Relaxed crystal structures

MgCd2Se3 (Cmc21), relaxed in r2SCAN+rVV10:
{"group": "Cmc2_1", "cell": {"a": 12.822, "b": 7.408, "c": 6.968}, "sites": [["Mg", "4a", 0, 0.1651, 0.5], ["Cd", "8b", 0.1654, 0.3313, -0.0007], ["Se", "4a", 0, 0.1575, 0.8678], ["Se", "8b", 0.1627, 0.3302, 0.3796]]}

Na2MgSnTe4 (C2), relaxed in r2SCAN+rVV10:
{"group": "C2", "cell": {"a": 9.51, "b": 9.508, "c": 7.48, "beta": 129.37}, "sites": [["Na", "2a", 0, 0, 0], ["Na", "2b", 0, 0.2038, 0.5], ["Mg", "2a", 0, 0.4226, 0], ["Sn", "2b", 0, 0.6491, 0.5], ["Te", "4c", 0.2202, 0.4819, 0.4702], ["Te", "4c", 0.2213, 0.7668, 0.9398]]}

Na2MgSnTe4 (I-42m), relaxed in r2SCAN+rVV10:
{"group": "I-42m", "cell": {"a": 8.27, "c": 7.159}, "sites": [["Na", "4c", 0, 0.5, 0], ["Mg", "2a", 0, 0, 0], ["Sn", "2b", 0, 0, 0.5], ["Te", "8i", 0.184, 0.184, 0.2571]]}
